Relaxed structures: Im-3m Li(100) on P-3m1 PdTe2(0001)

6 cells of Li(100) on 5 of PdTe2(0001), with [010] along [1-100]; the film is strained by +1.1% and −2.7% in the plane and +1.4% along its normal. The learned potential PET-MAD placed the film on the substrate, for up to three pairs of terminations. DFT then relaxed up to 6 Å on each side of the interface, with the rest of the substrate held and the rest of the film rigid, and the same atoms of each slab alone.

The interface (Li42Pd15Te30), relaxed in r2SCAN+rVV10:
87
Lattice="0 7.0247 0 -10.1392 -3.5123 0 0 0 38.4" pbc="T T F"
Te -8.113 -2.342 6.871
Te -6.085 1.171 6.871
Te -2.03 1.171 6.871
Te -4.058 4.683 6.871
Te -0.002 4.683 6.871
Pd -8.113 -0.001 8.24
Pd -4.057 -0.001 8.24
Pd -0.002 -0.001 8.24
Pd -6.085 3.511 8.24
Pd -2.03 3.511 8.24
Te -6.087 -1.171 9.582
Te -8.115 2.341 9.582
Te -4.059 2.341 9.582
Te -0.003 2.341 9.582
Te -2.031 5.853 9.582
Te -8.111 -2.342 12.045
Te -6.084 1.171 12.045
Te -2.028 1.171 12.045
Te -4.056 4.683 12.045
Te 0 4.683 12.045
Pd -8.111 0 13.412
Pd -4.056 0 13.412
Pd 0 0 13.412
Pd -6.084 3.512 13.412
Pd -2.028 3.512 13.412
Te -6.084 -1.171 14.779
Te -8.111 2.342 14.779
Te -4.056 2.342 14.779
Te 0 2.342 14.779
Te -2.028 5.854 14.779
Te -2.031 1.297 16.974
Te -10.052 1.247 17.092
Te -4.183 4.767 17.097
Te -8.114 -2.384 17.171
Te -6.107 1.122 17.188
Pd -2.035 3.574 18.327
Pd -8.13 -0.009 18.529
Pd -4.062 0.043 18.477
Pd -0.011 0.041 18.453
Pd -6.101 3.501 18.534
Te -2.024 5.852 19.79
Te -3.963 2.367 20.044
Te -0.049 2.32 20.078
Te -6.171 -1.316 20.403
Te -8.07 2.248 20.408
Li -2.021 0.928 21.247
Li -5.776 0.979 21.227
Li -2.006 3.689 21.167
Li -8.325 -0.025 21.41
Li -5.866 3.472 21.434
Li -8.446 -2.552 21.503
Li -3.863 -1.27 22.064
Li -0.207 5.734 22.131
Li -3.795 2.27 22.895
Li -0.289 2.31 22.933
Li -6.676 -1.292 23.157
Li -7.458 2.134 23.153
Li -2.033 0.317 24.45
Li -2.058 4.101 24.491
Li -8.871 -3.01 24.685
Li -8.837 0.341 24.744
Li -5.294 0.52 24.698
Li -5.377 3.863 24.729
Li -7.102 -1.331 26.433
Li -7.102 2.181 26.433
Li -3.722 2.181 26.433
Li -0.343 2.181 26.433
Li -3.722 5.693 26.433
Li -0.343 5.693 26.433
Li -8.792 0.429 28.14
Li -5.412 0.429 28.14
Li -2.032 0.429 28.14
Li -8.792 3.941 28.14
Li -5.412 3.941 28.14
Li -2.032 3.941 28.14
Li -7.101 -1.32 29.846
Li -7.101 2.192 29.846
Li -3.721 2.192 29.846
Li -0.342 2.192 29.846
Li -3.721 5.704 29.846
Li -0.342 5.704 29.846
Li -8.791 0.438 31.719
Li -5.411 0.438 31.719
Li -2.031 0.438 31.719
Li -8.791 3.951 31.719
Li -5.411 3.951 31.719
Li -2.031 3.951 31.719

The strained slab of Im-3m Li(100) alone (Li42), relaxed in r2SCAN+rVV10:
42
Lattice="0 7.0247 0 -10.1392 -3.5123 0 0 0 24" pbc="T T F"
Li -8.795 -3.033 6.714
Li -8.795 0.48 6.714
Li -5.415 0.48 6.714
Li -2.035 0.479 6.714
Li -5.415 3.992 6.714
Li -2.035 3.992 6.714
Li -7.105 -1.279 8.586
Li -3.725 -1.279 8.586
Li -7.105 2.233 8.586
Li -3.725 2.233 8.586
Li -0.345 2.233 8.586
Li -0.345 5.745 8.586
Li -8.795 -3.041 10.293
Li -8.795 0.471 10.293
Li -5.415 0.471 10.293
Li -2.036 0.471 10.293
Li -5.415 3.983 10.293
Li -2.036 3.983 10.293
Li -7.106 -1.289 12.001
Li -3.726 -1.289 12.001
Li -7.106 2.223 12.001
Li -3.726 2.223 12.001
Li -0.346 2.223 12.001
Li -0.346 5.735 12.001
Li -8.795 -3.042 13.708
Li -8.795 0.471 13.708
Li -5.416 0.471 13.708
Li -2.036 0.471 13.708
Li -5.416 3.983 13.708
Li -2.036 3.983 13.708
Li -7.105 -1.278 15.414
Li -3.725 -1.278 15.414
Li -7.105 2.234 15.414
Li -3.725 2.234 15.414
Li -0.345 2.234 15.414
Li -0.345 5.746 15.414
Li -8.794 -3.032 17.286
Li -8.794 0.48 17.286
Li -5.415 0.48 17.286
Li -2.035 0.48 17.286
Li -5.415 3.993 17.286
Li -2.035 3.993 17.286
